Relaxed structures: OsW on amorphous SiO2

The learned potential PET-MAD made the oxide and the electrode by melting and quenching. DFT then relaxed the atoms toward forces of 0.1 eV/Å.

A periodic stack of oxide and electrode (O68Os41Si34W40), relaxed in r2SCAN:
183
Lattice="10.5 0 0 0 10.5 0 0 0 26.1874" pbc="T T T"
O 4.185 2.185 0.071
Si 2.304 7.506 0.152
O 6.498 8.042 0.203
O 1.884 5.938 0.257
O 8.878 9.31 0.333
O 8.502 3.547 0.366
Si 5.056 8.772 0.456
Si 2.894 2.743 0.835
O 6.672 1.714 1.015
Si 7.85 8.303 1.064
Si 8.017 2.484 1.516
O 8.641 6.919 1.453
O 1.896 8.346 1.469
O 2.187 1.564 1.675
O 9.191 1.376 1.802
O 3.354 3.907 1.85
O 4.775 8.844 2.058
O 7.342 8.844 2.509
O 0.148 9.669 2.767
O 7.645 3.235 2.921
Si 8.797 6.549 3.009
Si 1.652 8.979 2.957
Si 9.875 0.58 3.059
Si 5.87 9.114 3.202
Si 2.073 1.343 3.283
Si 3.641 3.848 3.439
O 9.657 5.196 3.451
O 2.525 10.282 3.467
O 6.042 0.176 3.608
O 0.517 1.528 3.728
O 5.194 3.553 3.651
O 7.371 6.468 3.81
O 2.882 2.524 4.038
O 3.196 5.284 4.004
O 9.765 7.479 3.992
O 2.099 7.784 3.988
O 8.72 0.395 4.159
Si 6.663 3.336 4.229
O 5.468 8.357 4.56
Si 7.205 0.498 4.682
Si 10.121 6.069 4.804
Si 2.499 6.462 4.872
O 6.867 2 5.129
O 6.867 4.496 5.336
O 1.069 5.848 5.38
Si 7.391 6.007 5.388
O 7.19 9.802 5.838
O 8.944 5.926 5.925
O 3.394 6.678 6.185
Si 5.83 8.62 6.184
O 6.598 7.048 6.381
Os 10.314 1.616 6.927
Os 2.205 0.284 7.242
W 8.345 10.463 7.589
W 3.474 6.798 8.121
W 4.314 9.349 8.09
Os 6.216 1.334 8.229
Os 3.762 1.774 8.362
W 8.503 2.661 8.481
Os 1.659 8.556 8.505
W 0.589 3.34 8.622
Os 9.317 8.078 8.613
Os 8.703 5.264 8.708
W 6.404 6.715 8.717
Os 3.04 4.203 8.78
W 0.4 0.352 8.942
Os 5.97 3.76 8.967
Os 0.746 6.044 8.963
Os 6.732 9.256 9.006
Os 4.609 5.568 10.28
Os 8.851 10.198 10.313
W 4.701 0.604 10.393
Os 1.921 1.879 10.419
Os 4.864 8.106 10.534
W 2.571 9.677 10.627
W 7.043 2.072 10.699
Os 2.463 7.113 10.716
W 8.088 7.418 10.706
Os 9.731 2.184 10.754
Os 0.152 8.182 10.779
W 9.739 4.781 10.916
W 1.989 4.612 11.023
Os 7.113 5.1 10.976
Os 4.228 3.092 11.083
W 6.796 9.727 11.62
Os 0.523 0.121 11.889
Os 4.413 9.586 12.697
Os 2.932 1.438 12.827
W 0.634 2.83 12.803
W 5.579 4.376 12.848
W 0.813 6.334 12.78
Os 3.927 6.643 12.758
W 5.78 1.547 12.899
W 8.195 3.355 12.874
W 6.378 7.267 12.867
W 8.634 0.807 12.993
W 9.148 8.731 13.008
Os 8.801 5.997 13.137
W 2.008 8.648 13.292
Os 2.722 4.248 13.572
W 0.641 0.152 14.398
W 6.445 9.806 14.412
W 4.424 2.652 14.828
Os 0.223 4.675 14.897
Os 3.383 0.074 15.004
Os 2.417 6.45 15.004
W 10.367 7.532 15.08
W 4.466 8.124 15.059
Os 7.132 1.825 15.221
Os 1.785 2.35 15.23
W 7.776 4.585 15.155
Os 5.12 5.426 15.176
W 7.503 7.398 15.233
W 9.619 2.266 15.327
Os 8.802 9.959 15.512
W 1.861 9.022 16.461
Os 3.101 4.148 16.622
Os 5.425 0.468 16.687
Os 0.408 0.499 17.032
W 5.567 3.394 16.953
Os 9.334 5.841 17.084
W 0.375 3.784 17.21
W 1.417 6.407 17.209
Os 4.067 6.922 17.193
W 3.08 1.519 17.316
Os 6.725 5.782 17.28
W 6.519 8.588 17.315
Os 8.246 3.351 17.371
W 9.622 8.514 17.4
W 8.02 0.854 17.494
W 3.997 9.364 17.981
Os 7.857 7.305 18.856
O 3.308 0.501 19.182
O 7.873 0.62 20.038
O 4.867 4.772 20.29
Si 4.825 8.761 20.255
O 9.952 9.219 20.268
O 3.061 2.713 20.439
Si 2.891 1.108 20.627
O 5.69 2.355 20.562
O 5.723 7.347 20.569
O 5.669 10.17 20.638
O 1.407 0.558 20.902
Si 6.492 1.021 20.923
Si 4.46 3.353 20.973
Si 8.638 9.967 20.956
Si 5.335 5.957 21.307
Si 0.407 9.948 21.441
O 3.815 8.755 21.594
O 7.633 8.916 21.67
O 3.761 0.791 21.977
O 9.597 0.211 22.07
O 6.581 5.346 22.215
O 4.062 6.134 22.325
O 7.171 1.263 22.399
O 1.007 8.896 22.499
O 4.228 3.568 22.573
Si 4.054 9.872 22.745
Si 6.938 8.788 23.166
O 5.59 9.723 23.321
Si 3.912 4.93 23.418
O 6.383 7.369 23.624
Si 6.547 5.78 23.811
Si 7.55 1.804 23.891
O 8.397 3.186 23.882
O 2.932 9.836 23.939
Si 1.431 9.204 24.044
O 2.443 4.958 24.077
O 8.242 9.018 24.077
O 5.173 5.151 24.451
O 6.125 1.896 24.649
O 7.825 5.466 24.75
O 0.219 10.071 24.706
O 8.475 0.896 24.866
O 10.367 4.726 25.018
O 1.509 7.91 24.982
Si 9.133 9.948 25.042
Si 8.818 4.21 25.09
Si 1.464 4.774 25.372
O 1.815 3.329 25.99
O 3.876 7.85 26.038
Si 5.557 1.38 26.073
O 5.197 10.292 26.099

A periodic stack of oxide and electrode (O68Os41Si34W40), relaxed in r2SCAN:
183
Lattice="10.5 0 0 0 10.5 0 0 0 27.1705" pbc="T T T"
O 0.739 6.158 0.173
O 2.258 4.064 0.664
O 5.042 8.737 0.806
Si 6.526 8.141 0.962
Si 3.896 9.848 1.007
O 9.711 7.891 1.448
O 7.562 9.307 1.374
Si 0.114 6.563 1.613
O 2.679 9.058 1.729
O 4.527 0.574 1.845
O 1.349 1.746 1.944
Si 2.138 3.197 2.045
O 9.754 0.027 2.111
O 6.453 6.971 2.117
O 9.784 5.303 2.224
Si 8.954 9.128 2.171
O 3.607 2.887 2.609
O 1.293 6.979 2.653
Si 0.041 1.256 2.815
O 3.898 6.921 2.82
Si 2.591 7.889 2.838
O 9.665 2.63 2.979
Si 4.398 1.571 3.107
O 1.338 4.049 3.166
Si 10.22 4.143 3.302
Si 5.391 7.301 3.287
O 5.822 2.136 3.623
O 5.57 8.94 3.634
O 8.59 8.688 3.692
O 2.558 8.679 4.247
O 0.492 0.619 4.26
O 3.567 0.751 4.261
O 7.22 4.47 4.327
Si 6.625 2.969 4.757
O 9.794 4.614 4.774
O 5.64 6.957 4.891
Si 3.183 9.914 5.064
Si 5.722 8.575 5.238
Si 8.67 8.321 5.252
O 7.883 2.159 5.447
Si 8.357 5.09 5.377
O 8.529 6.733 5.482
Si 0.373 0.002 5.754
O 9.953 9.133 5.816
O 7.195 8.933 5.943
O 4.493 9.391 5.907
O 5.854 3.128 6.191
O 1.995 10.155 6.197
O 10.405 1.081 6.81
O 8.047 4.412 6.826
Si 7.361 2.785 6.977
W 6.837 9.312 8.128
W 2.801 9.766 8.337
W 10.359 1.145 8.734
Os 5.071 0.529 8.988
Os 7.589 1.68 9.018
Os 4.738 8.223 9.028
Os 0.457 5.528 9.053
Os 4.718 5.672 9.065
Os 7.386 4.509 9.199
Os 5.217 3.029 9.306
Os 2.637 1.759 9.36
Os 2.024 7.654 9.389
Os 8.761 9.679 9.644
W 2.619 4.267 9.705
Os 7.22 7.404 9.846
W 9.772 3.38 9.867
Os 0.989 10.058 10.248
W 9.956 7.525 10.318
W 6.646 10.381 10.88
Os 3.73 9.776 10.986
Os 8.681 5.507 11.069
W 3.536 6.574 11.157
Os 9.302 1.149 11.308
W 5.891 5.179 11.252
W 4.325 1.828 11.36
W 7.033 2.704 11.376
W 1.313 2.245 11.544
W 0.848 5.206 11.572
W 5.563 8.05 11.744
Os 1.48 7.822 11.971
Os 3.226 4.213 12.259
W 9.935 9.333 12.406
Os 9.555 3.481 12.666
W 7.897 7.585 12.651
W 2.075 10.467 12.811
Os 7.714 0.01 13.245
W 5.145 0.296 13.379
W 7.596 4.985 13.378
Os 3.687 8.429 13.4
W 5.269 3.274 13.452
W 10.087 6.533 13.487
Os 10.405 1.123 13.753
Os 4.902 5.985 13.768
Os 2.252 6.14 13.882
Os 2.952 2.057 13.964
W 1.137 3.819 14.12
W 7.715 2.273 14.341
Os 1.096 8.685 14.546
Os 6.187 8.369 14.615
W 8.929 9.193 15.055
Os 9.281 4.247 15.369
Os 8.226 6.623 15.394
Os 6.379 4.332 15.536
W 3.485 10.19 15.487
W 3.395 7.448 15.774
W 6.717 0.097 15.94
W 4.915 2.061 15.919
W 3.62 4.584 15.933
W 0.715 5.847 16.091
Os 9.53 1.671 16.265
W 1.81 2.295 16.316
Os 5.566 6.521 16.414
W 0.653 10.337 16.466
W 9.988 8.016 17.12
Os 7.352 2.539 17.21
Os 7.303 8.229 17.151
W 4.859 9.177 17.604
W 8.239 5.432 17.693
Os 2.129 8.489 17.672
W 10.098 3.575 17.839
W 2.96 0.49 17.87
W 8.441 10.398 17.853
Os 1.982 4.319 17.959
Os 5.765 4.45 18.033
Os 3.507 6.37 18.177
Os 3.916 2.784 18.374
W 5.868 1.077 18.619
Os 0.743 6.45 18.597
W 5.908 6.823 19
Os 8.774 7.422 19.226
Os 6.82 9.174 19.551
O 10.037 3.103 19.951
O 5.961 0.193 20.621
Si 3.409 2.562 20.673
O 10.27 0.394 20.85
Si 0.279 1.935 21
O 1.846 2.037 20.957
O 5.601 5.866 21.067
O 9.925 8.048 21.244
Si 9.524 4 21.311
O 7.92 4.128 21.269
O 3.566 4.011 21.487
O 4.166 1.611 21.794
Si 10.355 9.574 21.809
Si 6.945 5.265 21.875
O 10.195 5.396 21.851
Si 5.054 0.302 21.973
O 10.097 2.781 22.232
Si 4.553 5.033 22.167
O 7.896 6.498 22.283
Si 9.497 6.807 22.268
O 4.076 9.501 22.283
O 1.367 9.448 22.355
O 9.212 9.796 22.947
O 5.935 4.544 22.953
O 6.058 0.498 23.244
O 3.659 5.912 23.156
Si 2.739 9.379 23.217
O 9.828 7.426 23.76
O 2.676 8.043 24.146
O 2.785 0.14 24.214
Si 8.949 8.762 24.182
O 7.431 8.214 24.256
O 10.228 1.604 24.499
Si 3.486 6.701 24.551
Si 6.07 0.624 24.851
O 4.982 7.152 25.016
O 7.554 1.151 25.322
Si 6.236 8.116 25.34
O 4.773 1.499 25.355
Si 9.151 0.844 25.516
O 5.773 9.66 25.504
O 9.312 9.697 25.477
Si 3.264 0.875 25.556
O 2.701 5.759 25.656
Si 0.528 2.341 25.751
O 0.609 3.972 25.821
O 2.094 1.943 25.879
Si 1.616 4.989 26.634
O 6.915 7.533 26.698
O 9.913 1.616 26.79
O 3.296 10.344 26.787

A periodic stack of oxide and electrode (O68Os41Si34W40), relaxed in r2SCAN:
183
Lattice="10.5 0 0 0 10.5 0 0 0 27.5067" pbc="T T T"
O 3.859 3.161 0.027
O 3.395 7.682 0.214
Si 2.849 6.185 0.398
Si 1.337 10.421 0.466
O 0.751 8.944 0.619
O 0.435 2.978 0.681
O 1.29 6.342 0.844
Si 0.133 7.478 0.805
O 6.33 9.282 1.378
O 3.622 5.292 1.526
Si 3.783 3.664 1.58
O 1.238 0.767 1.848
Si 1.028 2.366 2.075
O 9.745 7.575 2.139
O 2.47 3.067 2.347
O 5.14 3.139 2.291
O 6.968 1.162 2.558
Si 6.721 10.044 2.74
Si 6.197 2.41 3.268
O 10.45 2.573 3.286
O 8.119 9.386 3.331
Si 9.285 8.251 3.521
O 5.349 9.917 3.631
O 7.207 3.537 3.905
O 8.653 7.012 4.343
O 4.312 5.019 4.448
O 0.164 8.668 4.35
O 3.019 0.932 4.571
O 5.446 1.769 4.566
O 2.087 6.695 4.639
Si 4.577 0.385 4.699
O 10.22 4.758 4.661
Si 10.276 3.143 4.796
Si 3.568 6.313 5.175
Si 9.382 5.983 5.34
Si 1.107 7.806 5.392
Si 7.498 3.837 5.485
O 4.369 7.653 5.501
O 1.028 2.558 5.603
O 8.857 2.817 5.732
Si 2.421 1.752 5.878
Si 4.473 4.15 5.866
O 8.097 5.253 6.014
O 4.569 10.116 6.108
O 3.554 2.898 6.216
O 6.028 3.821 6.202
O 10.483 6.857 6.192
O 2.12 8.671 6.317
O 3.63 5.412 6.61
Si 3.852 8.742 6.698
O 2.258 0.823 7.13
W 8.884 2.3 8.223
Os 2.982 6.048 8.551
Os 0.22 5.928 8.821
Os 10.033 0.101 9.034
Os 4.387 8.328 8.988
Os 2.282 0.454 9.079
W 1.752 8.386 9.116
Os 7.408 0.409 9.241
Os 6.739 3.316 9.222
Os 4.903 0.716 9.328
W 4.023 3.329 9.274
W 8.104 5.576 9.339
W 9.45 8.137 9.276
Os 5.437 5.722 9.509
Os 6.851 8.184 9.503
W 0.565 2.447 9.704
W 1.948 4.63 10.326
W 8.662 1.82 10.971
Os 3.135 6.905 10.998
Os 9.868 4.623 11.078
W 3.5 9.552 11.126
W 3.083 1.849 11.2
W 0.381 7.065 11.159
W 0.774 10.334 11.227
W 5.847 2.143 11.298
Os 8.701 9.491 11.278
Os 6.167 10.155 11.482
Os 7.308 4.342 11.588
W 4.419 4.58 11.559
Os 8.222 6.903 11.553
W 5.606 7.438 11.602
W 0.781 2.627 12.409
W 1.538 5.41 12.942
Os 2.049 8.105 13.144
Os 8.892 3.094 13.222
W 2.264 0.333 13.348
Os 10.033 0.516 13.429
W 9.813 8.379 13.375
W 7.437 0.84 13.541
W 4.799 1.142 13.547
Os 9.423 5.666 13.519
Os 7.208 8.693 13.484
W 4.557 8.966 13.54
Os 6.683 5.984 13.564
Os 2.98 3.33 13.711
W 5.762 3.58 13.738
W 4.054 6.192 13.769
Os 0.387 3.989 15.01
W 0.493 6.808 15.261
W 8.124 4.304 15.435
Os 8.183 6.984 15.448
W 0.988 9.47 15.395
Os 9.114 1.869 15.511
Os 6.274 10.209 15.531
W 1.353 1.695 15.583
Os 3.015 7.829 15.644
W 5.664 7.7 15.707
W 8.84 9.59 15.71
W 2.716 5.06 15.792
W 3.702 10.489 15.765
Os 6.372 2.287 15.9
Os 5.652 5.193 16.129
W 3.882 2.676 16.166
Os 0.156 0.574 17.43
Os 0.216 5.464 17.362
Os 10.061 8.116 17.397
W 7.97 0.836 17.578
Os 1.681 3.358 17.61
Os 7.289 8.441 17.571
W 9.404 3.2 17.693
Os 1.952 9.172 17.712
W 8.283 5.952 17.753
Os 4.511 8.842 17.771
W 2.519 6.565 17.909
Os 5.452 0.726 18.005
W 6.739 3.722 18.059
W 2.875 0.942 18.23
Os 4.044 4.537 18.214
W 5.576 6.605 18.292
O 9.277 1.617 19.148
Os 5.207 2.479 19.6
Os 2.796 2.805 19.784
Si 9.54 1.827 20.757
O 10.252 3.304 20.878
O 0.113 0.703 21.242
O 0.488 8.483 21.342
O 8.152 1.821 21.555
Si 6.503 2.023 21.598
O 0.868 5.696 21.563
O 5.901 0.529 21.989
Si 0.101 4.33 22.07
Si 0.221 9.877 22.175
Si 0.893 7.185 22.253
O 9.286 4.817 22.923
O 2.334 7.518 22.939
O 9.273 9.8 22.879
O 6.248 2.939 22.979
O 1.004 3.489 23.146
O 4.15 9.432 23.236
O 1.485 9.971 23.223
O 10.256 7.178 23.417
Si 5.455 10.372 23.391
Si 2.678 8.934 23.686
O 6.764 9.533 23.912
Si 9.633 5.869 24.127
Si 8.34 9.871 24.178
O 5.058 1.099 24.402
Si 5.676 2.616 24.459
O 8.45 0.861 24.797
Si 0.863 3.699 24.755
O 4.64 3.752 24.979
O 0.37 5.231 24.985
O 8.37 6.279 25.038
O 2.678 8.733 25.304
O 8.926 8.842 25.271
O 10.245 2.815 25.494
O 2.208 3.243 25.482
O 6.754 2.592 25.676
Si 7.715 1.396 26.143
Si 3.519 3.904 26.125
Si 8.496 7.526 26.082
O 3.131 5.439 26.486
O 5.001 9.217 26.464
Si 3.452 8.949 26.713
O 7.059 0.106 26.823
O 0.495 0.714 26.849
O 7.141 7.86 26.876
Si 10.256 2.15 26.96
O 9.66 7.113 27.1
O 8.695 1.967 27.292
Si 6.383 9.235 27.272
O 2.865 10.245 27.49

A periodic stack of oxide and electrode (O68Os41Si34W40), relaxed in r2SCAN:
183
Lattice="10.5 0 0 0 10.5 0 0 0 26.7245" pbc="T T T"
Si 1.851 2.572 0.028
Si 7.761 4.382 0.105
O 6.412 5.261 0.261
O 0.466 3.145 0.646
O 9.102 5.12 0.626
Si 4.92 5.731 0.7
O 7.664 3.06 1.035
O 8.553 9.303 0.976
O 3.028 2.514 1.102
Si 10.414 4.5 1.347
O 1.068 5.627 1.264
O 4.877 7.176 1.432
Si 3.768 8.361 1.444
O 4.307 4.698 1.777
O 2.33 7.817 1.935
O 5.454 2.382 2.116
Si 4.042 3.158 2.171
Si 1.107 6.855 2.326
O 10.185 7.635 2.271
Si 9.348 9.017 2.353
Si 6.974 2.785 2.464
O 4.178 9.531 2.459
O 10.456 10.157 2.661
O 10.129 4.218 2.925
O 7.816 1.623 3.245
O 6.959 4.09 3.473
O 8.227 9.162 3.518
O 3.4 3.055 3.646
O 1.27 6.119 3.772
O 1.636 1.136 3.869
Si 4.667 9.69 3.978
Si 0.476 0.036 4.144
O 5.302 0.683 4.107
O 8.043 6.715 4.242
Si 0.349 4.852 4.256
O 5.78 8.537 4.266
Si 7.35 8.166 4.454
Si 2.246 2.451 4.6
Si 8.429 1.523 4.75
O 9.84 0.878 4.934
O 1.224 3.655 4.922
O 3.436 9.72 5.036
Si 7.103 3.917 5.087
O 0.712 9.23 5.072
O 8.445 3.024 5.348
O 9.816 5.355 5.36
Si 5.789 1.317 5.499
O 5.842 2.932 5.497
O 7.319 0.723 5.703
Si 8.604 6.426 5.873
O 2.803 1.832 6.01
O 7.257 5.223 6.046
O 7.716 8.125 6.043
Si 3.163 0.178 6.38
O 4.838 0.615 6.604
W 0.689 8.633 6.945
Os 7.387 0.598 8.012
Os 0.032 4.561 7.962
Os 9.712 6.926 8.098
Os 7.277 8.362 8.066
Os 8.743 2.823 8.256
W 7.307 5.035 8.251
Os 2.222 9.987 8.334
W 5.059 9.947 8.392
W 2.797 2.201 8.546
W 9.549 9.989 8.518
Os 4.712 4.535 8.578
Os 1.865 7.02 8.766
W 5.567 6.96 9.089
W 5.995 2.351 9.203
W 1.6 4.094 9.753
W 0.66 1.203 9.863
W 9.107 4.614 10.131
W 3.69 8.57 10.101
W 0.709 8.773 10.14
W 8.305 7.568 10.245
Os 6.5 9.746 10.42
W 3.967 0.808 10.457
W 8.318 1.907 10.485
Os 3.368 5.907 10.533
Os 6.5 4.695 10.682
Os 4.041 3.428 10.777
W 0.611 6.273 10.966
Os 9.062 9.996 11
Os 5.754 7.168 11.583
Os 1.971 2.162 11.782
Os 5.879 2.02 11.889
Os 2.091 10.042 12.013
W 10.452 3.772 12.229
W 8.413 5.918 12.475
W 2.86 7.501 12.504
W 5.064 9.655 12.625
Os 10.221 1.042 12.68
W 2.535 4.572 12.674
Os 7.684 8.569 12.745
Os 7.995 3.364 12.764
W 10.443 8.612 12.78
W 5.19 4.621 13.052
W 7.45 0.569 13.259
W 3.81 1.514 13.482
W 0.583 6.132 13.702
W 5.711 7.162 14.166
W 1.074 2.724 14.444
Os 3.279 9.136 14.473
Os 1.344 0.159 14.64
Os 6.194 2.62 14.622
Os 7.107 5.132 14.688
Os 9.356 9.896 14.717
Os 9.574 4.465 14.797
W 3.284 6.327 14.786
W 8.742 7.27 14.785
Os 8.842 1.983 14.934
Os 3.626 3.559 15.088
Os 6.774 9.184 15.311
Os 4.854 0.457 15.53
W 0.973 8.03 15.587
Os 1.466 4.91 15.87
W 5.156 5.12 16.372
W 4.596 8.131 16.489
W 7.283 0.996 16.628
W 2.345 2.029 16.724
Os 7.658 3.728 16.742
Os 10.409 0.457 16.82
Os 10.42 2.98 16.916
Os 7.072 6.854 16.905
W 2.446 9.998 17.013
Os 5.173 2.558 17.072
W 9.442 5.817 17.058
W 8.864 8.818 17.14
W 2.678 6.386 17.663
Os 6.454 9.24 17.945
Os 0.804 8.159 17.959
Os 4.638 0.394 18.12
Os 0.764 4.887 18.364
W 5.113 6.296 18.585
Os 3.673 8.532 18.722
O 5.392 4.612 19.834
O 8.015 3.536 20.518
O 3.059 2.652 20.61
O 0.323 3.827 20.705
Si 4.215 3.833 20.813
Si 6.652 4.309 20.965
O 3.008 4.903 21.206
Si 9.403 3.129 21.316
Si 1.887 3.664 21.273
O 9.714 1.542 21.386
O 9.008 7.497 21.543
O 0.508 9.634 21.499
O 6.987 5.766 21.564
O 5.495 3.466 21.812
Si 10.26 0.368 22.349
Si 10.04 8.524 22.256
Si 7.841 6.814 22.463
O 1.603 3.252 22.808
O 9.012 3.588 22.811
O 9.176 9.774 22.951
O 6.953 8.009 23.088
O 0.345 7.617 23.332
O 0.539 0.984 23.64
O 8.494 5.992 23.692
O 2.579 5.348 23.86
Si 9.037 4.533 24.12
Si 1.592 4.118 24.172
O 3.51 7.7 24.337
O 5.165 9.735 24.305
Si 6.54 8.81 24.43
O 0.086 4.572 24.567
Si 0.593 7.947 24.905
O 1.356 9.371 24.947
Si 2.919 6.378 25.035
Si 0.731 0.337 25.132
O 7.63 9.662 25.207
O 8.056 3.978 25.278
Si 4.422 8.638 25.273
O 2.258 3.441 25.457
O 5.832 7.793 25.512
O 1.488 6.843 25.647
O 9.689 8.1 25.683
O 9.813 0.255 25.891
O 1.702 1.104 26.132
O 3.914 5.782 26.148
Si 8.906 9.45 26.142
O 3.704 9.001 26.669

A periodic stack of oxide and electrode (O68Os41Si34W40), relaxed in r2SCAN:
183
Lattice="10.5 0 0 0 10.5 0 0 0 27.2808" pbc="T T T"
Si 0.651 0.477 0.096
O 5.645 4.474 0.2
Si 0.675 6.108 0.391
O 1.293 1.876 0.698
O 7.495 9.567 0.784
Si 0.339 3.204 0.866
O 4.727 7.949 0.945
O 0.845 4.698 1.187
O 0.816 9.815 1.198
O 0.237 7.251 1.462
Si 5.563 5.117 1.668
O 6.801 6.232 1.828
O 4.058 5.688 1.916
O 9.748 2.911 2.041
Si 3.916 7.303 2.183
Si 0.943 8.528 2.181
O 6.267 0.672 2.293
Si 7.451 10.02 2.307
O 2.472 8.011 2.375
O 8.896 0.151 2.719
O 6.172 4.282 2.975
Si 7.284 5.51 3.238
O 8.823 5.041 3.306
O 7.14 8.813 3.364
Si 9.574 3.625 3.492
O 4.725 7.54 3.528
O 0.232 9.02 3.58
Si 5.592 0.951 3.72
Si 9.971 10.441 3.93
O 4.314 1.88 4.041
O 0.644 1.071 4.094
O 0.537 3.699 4.205
Si 6.108 7.884 4.269
O 5.101 10.002 4.262
O 8.699 2.761 4.527
O 6.963 6.497 4.467
O 6.752 1.318 4.737
Si 0.904 2.365 5.079
O 9.052 0.173 5.283
Si 8.159 1.552 5.449
Si 3.791 1.728 5.606
O 2.404 2.504 5.624
O 5.594 8.242 5.806
Si 5.003 9.76 5.886
O 3.598 0.135 6.079
O 10.471 2.22 6.394
O 4.915 2.338 6.6
O 7.619 1.953 6.977
O 5.991 10.454 6.957
Si 5.998 1.505 7.553
Os 2.234 6.419 7.688
Os 0.075 2.644 8.258
Os 4.523 5.68 8.684
W 8.155 2.681 9.015
W 0.989 9.604 8.988
W 3.503 8.044 9.136
W 1.552 4.457 9.184
Os 9.411 4.967 9.189
W 8.563 8.149 9.281
Os 3.842 0.096 9.356
W 0.645 7.11 9.429
Os 3.858 3.511 9.739
W 1.694 1.514 9.792
Os 5.782 1.709 9.874
Os 6.221 7.18 9.872
Os 9.569 0.684 10.08
Os 6.565 4.52 10.129
W 7.203 10.124 10.354
W 3.506 6.076 10.982
W 8.533 6.256 11.076
W 10.113 3.393 11.178
W 2.224 9.187 11.196
W 9.995 8.774 11.317
Os 4.869 8.76 11.38
W 3.689 1.08 11.645
W 7.72 2.312 11.552
W 2.222 3.505 11.704
W 1.062 6.209 11.917
W 5.238 3.4 12.072
Os 0.882 0.849 12.166
W 5.755 6.329 12.405
Os 7.424 8.47 12.412
W 8.875 0.117 12.845
W 5.898 0.337 12.791
Os 7.916 4.603 12.855
W 3.19 7.593 13.27
Os 0.841 8.697 13.5
Os 3.351 4.89 13.561
Os 9.571 2.376 13.683
W 9.482 6.903 13.758
Os 3.108 10.397 13.901
Os 1.827 2.399 14.042
W 0.368 4.604 13.953
W 7.08 2.237 14.144
Os 5.355 8.634 14.116
Os 4.29 2.305 14.328
Os 5.796 4.519 14.499
Os 7.046 6.768 14.609
W 0.307 0.279 14.902
Os 1.571 6.556 15.024
W 7.876 9.498 15.025
Os 8.592 4.414 15.412
W 4.318 6.416 15.645
Os 5.567 0.297 15.669
W 3.205 8.83 15.947
W 2.752 4.035 16.008
Os 0.207 2.771 16.144
Os 0.16 8.503 16.154
W 2.586 1.105 16.301
W 8.317 1.465 16.353
W 5.7 2.936 16.495
W 8.793 6.848 16.53
Os 6.12 8.263 16.659
Os 6.546 5.388 16.998
W 0.311 5.002 17.297
Os 0.061 0.513 17.47
Os 2.164 6.914 17.477
W 8.479 9.496 17.736
W 8.315 3.697 17.855
Os 3.954 4.852 18.008
W 4.395 10.144 18.02
Os 1.793 9.376 18.086
Os 3.886 2.184 18.183
Os 6.585 1.181 18.251
W 1.507 2.778 18.436
W 4.71 7.198 18.394
Os 10.269 7.548 18.643
Os 7.701 7.247 18.762
Os 5.937 3.589 18.963
Os 6.417 9.294 19.205
Si 10.412 5.286 19.665
Os 3.419 8.745 19.777
O 7.622 4.265 19.895
O 1.239 2.568 20.311
O 1.027 6.42 20.325
O 9.775 4.551 21.045
Si 8.159 4.761 21.343
Si 1.277 1.868 21.748
O 8.178 6.361 21.715
O 2.241 0.525 21.77
Si 1.572 6.745 21.815
O 2.261 8.281 21.872
O 10.277 1.154 21.955
O 9.233 8.74 21.977
O 2.635 5.577 22.169
O 7.187 4.045 22.451
Si 9.212 7.236 22.638
Si 9.697 10.221 22.564
O 0.263 6.736 22.74
Si 2.031 9.717 22.7
O 1.898 3.022 22.801
O 4.466 3.787 23.033
O 8.283 0.107 23.219
Si 2.904 4.299 23.162
O 0.54 9.726 23.36
Si 6.026 3.491 23.475
O 6.347 1.893 23.691
O 3.004 9.868 23.967
O 8.724 6.918 24.15
Si 7.618 1.086 24.293
O 2.615 5.038 24.626
O 8.803 2.122 24.734
O 6.185 4.175 24.92
O 1.971 7.775 25.015
Si 2.412 9.331 25.384
Si 2.723 6.395 25.536
O 7.309 0.2 25.62
O 4.281 6.79 25.773
Si 8.806 6.793 25.761
O 1.332 10.365 26.024
O 6.147 8.487 26.072
O 8.698 8.353 26.204
Si 9.027 2.315 26.322
O 7.679 5.749 26.291
Si 6.83 4.369 26.378
O 10.177 6.208 26.401
O 3.641 9.294 26.408
Si 7.446 9.331 26.491
Si 4.713 8.105 26.633
O 10.19 3.374 26.66
O 7.662 3.035 26.843
O 9.599 0.914 26.997
O 2.155 6.251 27.041
